Relaxed structures from a DFT study of CO adsorbed on Si0.5Ge0.5(100)-(2×1), with one Cl on each dimer atom

They can include metastable forms and reference structures, such as a clean host or a free molecule. Learned potentials proposed many of the starting structures, and made any amorphous part.

A slab (CCl8Ge28H16OSi28), relaxed in r2SCAN+rVV10 with the first 32 atoms held:
82
Lattice="11.0667 0 0 0 11.0667 0 0 0 28" pbc="T T F"
H 3.596 0.844 5.008
H 9.13 0.837 5.006
H 4.705 1.918 5.013
H 10.255 1.961 5.027
H 0.814 3.579 5.035
H 6.37 3.603 5.013
H 1.926 4.693 5.019
H 7.489 4.716 5.039
H 9.122 6.337 5.039
H 3.593 6.367 5
H 4.722 7.495 5.027
H 10.248 7.492 5.04
H 0.82 9.111 5.042
H 6.348 9.117 5.04
H 1.931 10.231 5.012
H 7.464 10.232 5.009
Ge 2.767 0 5.954
Ge 8.3 0 5.954
Si 0 2.767 5.954
Ge 5.533 2.767 5.954
Ge 2.767 5.533 5.954
Si 8.3 5.533 5.954
Si 0 8.3 5.954
Si 5.533 8.3 5.954
Si 1.383 1.383 7.337
Ge 6.917 1.383 7.337
Si 4.15 4.15 7.337
Ge 9.683 4.15 7.337
Si 1.383 6.917 7.337
Si 6.917 6.917 7.337
Ge 4.15 9.683 7.337
Ge 9.683 9.683 7.337
Si 2.725 2.804 8.668
Si 0.047 5.514 8.697
Ge 5.537 5.533 8.717
Ge 2.753 8.281 8.735
Si 8.259 8.301 8.682
Si 5.546 11.047 8.709
Ge 0.001 0.043 8.757
Ge 8.331 2.743 8.78
Ge 4.114 1.382 9.986
Ge 9.66 6.897 9.987
Si 1.365 4.126 10.12
Si 6.937 4.164 10.061
Si 1.4 9.701 10.059
Si 9.715 1.4 10.216
Ge 4.163 6.922 10.208
Ge 6.905 9.665 10.156
Ge 5.537 2.774 11.366
Si 8.281 5.54 11.374
Ge 11.054 8.321 11.366
Si 2.769 11.056 11.375
Si 0.034 2.766 11.565
Ge 2.728 5.491 11.589
Si 5.538 8.306 11.628
Ge 8.338 11.06 11.613
Si 1.434 1.296 12.824
Si 6.969 6.845 12.846
Si 4.104 9.768 12.845
Ge 6.833 1.416 12.924
Ge 4.219 4.098 12.93
Ge 9.653 4.228 12.862
Ge 1.295 6.963 12.918
Si 9.773 9.628 12.896
Si 5.015 0.447 14.124
Ge 3.27 2.183 14.11
Ge 7.76 3.325 14.13
Si 6.036 5.094 14.122
Si 10.549 6.036 14.148
Ge 8.812 7.779 14.088
Ge 2.25 8.879 14.092
Si 0.481 10.607 14.08
Cl 11.052 0.066 15.996
Cl 5.551 5.628 16.036
Cl 5.5 11.002 16.044
Cl 2.72 2.686 16.14
Cl 11.012 5.54 16.077
Cl 8.252 8.319 16.108
Cl 2.766 8.391 16.137
Cl 8.271 2.844 16.174
C 5.387 7.982 18.615
O 5.93 8.966 18.686

A slab (CCl8Ge28H16OSi28), relaxed in r2SCAN+rVV10 with the first 32 atoms held:
82
Lattice="11.0667 0 0 0 11.0667 0 0 0 28" pbc="T T F"
H 3.596 0.844 5.008
H 9.13 0.837 5.006
H 4.705 1.918 5.013
H 10.255 1.961 5.027
H 0.814 3.579 5.035
H 6.37 3.603 5.013
H 1.926 4.693 5.019
H 7.489 4.716 5.039
H 9.122 6.337 5.039
H 3.593 6.367 5
H 4.722 7.495 5.027
H 10.248 7.492 5.04
H 0.82 9.111 5.042
H 6.348 9.117 5.04
H 1.931 10.231 5.012
H 7.464 10.232 5.009
Ge 2.767 0 5.954
Ge 8.3 0 5.954
Si 0 2.767 5.954
Ge 5.533 2.767 5.954
Ge 2.767 5.533 5.954
Si 8.3 5.533 5.954
Si 0 8.3 5.954
Si 5.533 8.3 5.954
Si 1.383 1.383 7.337
Ge 6.917 1.383 7.337
Si 4.15 4.15 7.337
Ge 9.683 4.15 7.337
Si 1.383 6.917 7.337
Si 6.917 6.917 7.337
Ge 4.15 9.683 7.337
Ge 9.683 9.683 7.337
Si 2.725 2.804 8.668
Si 0.047 5.514 8.697
Ge 5.537 5.533 8.717
Ge 2.753 8.28 8.735
Si 8.258 8.301 8.682
Si 5.546 11.048 8.71
Ge 0.001 0.044 8.756
Ge 8.331 2.743 8.78
Ge 4.114 1.383 9.986
Ge 9.66 6.897 9.987
Si 1.366 4.126 10.12
Si 6.937 4.164 10.061
Si 1.4 9.702 10.059
Si 9.714 1.4 10.215
Ge 4.163 6.923 10.208
Ge 6.904 9.664 10.156
Ge 5.537 2.774 11.367
Si 8.28 5.541 11.374
Ge 11.054 8.321 11.364
Si 2.769 11.056 11.375
Si 0.034 2.766 11.564
Ge 2.729 5.491 11.589
Si 5.537 8.306 11.63
Ge 8.337 11.06 11.612
Si 1.433 1.296 12.823
Si 6.969 6.846 12.848
Si 4.103 9.768 12.847
Ge 6.833 1.415 12.925
Ge 4.219 4.098 12.933
Ge 9.654 4.229 12.86
Ge 1.295 6.964 12.916
Si 9.773 9.628 12.893
Si 5.015 0.446 14.128
Ge 3.268 2.182 14.11
Ge 7.763 3.325 14.13
Si 6.038 5.094 14.124
Si 10.55 6.036 14.145
Ge 8.814 7.78 14.088
Ge 2.247 8.879 14.092
Si 0.48 10.607 14.078
Cl 11.047 0.07 15.992
Cl 5.555 5.622 16.041
Cl 5.499 11.002 16.048
Cl 2.71 2.688 16.139
Cl 11.015 5.537 16.072
Cl 8.261 8.316 16.11
Cl 2.755 8.394 16.137
Cl 8.282 2.838 16.173
C 10.862 2.394 18.611
O 0.304 3.398 18.657

A slab (CCl8Ge28H16OSi28), relaxed in r2SCAN+rVV10 with the first 32 atoms held:
82
Lattice="11.0667 0 0 0 11.0667 0 0 0 28" pbc="T T F"
H 3.596 0.844 5.008
H 9.13 0.837 5.006
H 4.705 1.918 5.013
H 10.255 1.961 5.027
H 0.814 3.579 5.035
H 6.37 3.603 5.013
H 1.926 4.693 5.019
H 7.489 4.716 5.039
H 9.122 6.337 5.039
H 3.593 6.367 5
H 4.722 7.495 5.027
H 10.248 7.492 5.04
H 0.82 9.111 5.042
H 6.348 9.117 5.04
H 1.931 10.231 5.012
H 7.464 10.232 5.009
Ge 2.767 0 5.954
Ge 8.3 0 5.954
Si 0 2.767 5.954
Ge 5.533 2.767 5.954
Ge 2.767 5.533 5.954
Si 8.3 5.533 5.954
Si 0 8.3 5.954
Si 5.533 8.3 5.954
Si 1.383 1.383 7.337
Ge 6.917 1.383 7.337
Si 4.15 4.15 7.337
Ge 9.683 4.15 7.337
Si 1.383 6.917 7.337
Si 6.917 6.917 7.337
Ge 4.15 9.683 7.337
Ge 9.683 9.683 7.337
Si 2.725 2.805 8.668
Si 0.047 5.514 8.697
Ge 5.537 5.533 8.717
Ge 2.753 8.28 8.735
Si 8.258 8.301 8.682
Si 5.546 11.048 8.709
Ge 0.001 0.043 8.757
Ge 8.331 2.743 8.78
Ge 4.114 1.383 9.986
Ge 9.66 6.897 9.987
Si 1.365 4.126 10.12
Si 6.937 4.164 10.061
Si 1.4 9.701 10.059
Si 9.715 1.4 10.215
Ge 4.163 6.922 10.208
Ge 6.904 9.665 10.156
Ge 5.537 2.774 11.367
Si 8.28 5.541 11.375
Ge 11.054 8.321 11.365
Si 2.769 11.056 11.374
Si 0.034 2.767 11.565
Ge 2.728 5.491 11.589
Si 5.537 8.306 11.629
Ge 8.337 11.06 11.612
Si 1.433 1.296 12.822
Si 6.969 6.846 12.848
Si 4.104 9.768 12.846
Ge 6.833 1.415 12.925
Ge 4.219 4.098 12.932
Ge 9.653 4.228 12.862
Ge 1.295 6.963 12.918
Si 9.772 9.628 12.894
Si 5.016 0.445 14.126
Ge 3.27 2.181 14.109
Ge 7.761 3.325 14.132
Si 6.037 5.094 14.123
Si 10.549 6.035 14.148
Ge 8.813 7.779 14.089
Ge 2.247 8.88 14.091
Si 0.48 10.608 14.077
Cl 11.059 0.068 15.995
Cl 5.551 5.626 16.038
Cl 5.494 11.002 16.047
Cl 2.718 2.681 16.141
Cl 11.014 5.537 16.075
Cl 8.26 8.318 16.11
Cl 2.75 8.405 16.141
Cl 8.273 2.842 16.175
O 3.212 10.907 18.727
C 2.188 0.298 18.822

A slab (CCl8Ge28H16OSi28), relaxed in r2SCAN+rVV10 with the first 32 atoms held:
82
Lattice="11.0667 0 0 0 11.0667 0 0 0 28" pbc="T T F"
H 3.596 0.844 5.008
H 9.13 0.837 5.006
H 4.705 1.918 5.013
H 10.255 1.961 5.027
H 0.814 3.579 5.035
H 6.37 3.603 5.013
H 1.926 4.693 5.019
H 7.489 4.716 5.039
H 9.122 6.337 5.039
H 3.593 6.367 5
H 4.722 7.495 5.027
H 10.248 7.492 5.04
H 0.82 9.111 5.042
H 6.348 9.117 5.04
H 1.931 10.231 5.012
H 7.464 10.232 5.009
Ge 2.767 0 5.954
Ge 8.3 0 5.954
Si 0 2.767 5.954
Ge 5.533 2.767 5.954
Ge 2.767 5.533 5.954
Si 8.3 5.533 5.954
Si 0 8.3 5.954
Si 5.533 8.3 5.954
Si 1.383 1.383 7.337
Ge 6.917 1.383 7.337
Si 4.15 4.15 7.337
Ge 9.683 4.15 7.337
Si 1.383 6.917 7.337
Si 6.917 6.917 7.337
Ge 4.15 9.683 7.337
Ge 9.683 9.683 7.337
Si 2.725 2.804 8.668
Si 0.047 5.514 8.697
Ge 5.537 5.533 8.717
Ge 2.753 8.281 8.735
Si 8.258 8.301 8.682
Si 5.546 11.048 8.71
Ge 0.001 0.044 8.757
Ge 8.331 2.743 8.78
Ge 4.114 1.383 9.986
Ge 9.659 6.897 9.987
Si 1.366 4.125 10.12
Si 6.937 4.164 10.061
Si 1.4 9.702 10.059
Si 9.714 1.4 10.216
Ge 4.163 6.923 10.208
Ge 6.905 9.665 10.156
Ge 5.537 2.774 11.367
Si 8.28 5.541 11.375
Ge 11.053 8.322 11.365
Si 2.769 11.056 11.375
Si 0.034 2.766 11.565
Ge 2.729 5.491 11.588
Si 5.538 8.306 11.629
Ge 8.338 11.06 11.613
Si 1.433 1.296 12.824
Si 6.969 6.846 12.848
Si 4.104 9.768 12.845
Ge 6.833 1.415 12.925
Ge 4.219 4.099 12.932
Ge 9.653 4.228 12.862
Ge 1.294 6.963 12.916
Si 9.773 9.628 12.895
Si 5.013 0.446 14.125
Ge 3.269 2.183 14.11
Ge 7.76 3.325 14.132
Si 6.037 5.095 14.123
Si 10.55 6.035 14.148
Ge 8.813 7.779 14.09
Ge 2.247 8.879 14.089
Si 0.481 10.608 14.079
Cl 11.059 0.065 15.998
Cl 5.553 5.625 16.04
Cl 5.491 11 16.048
Cl 2.722 2.683 16.141
Cl 11.015 5.537 16.075
Cl 8.258 8.317 16.11
Cl 2.758 8.39 16.135
Cl 8.271 2.842 16.175
O 2.408 0.17 18.659
C 3.346 10.64 18.835
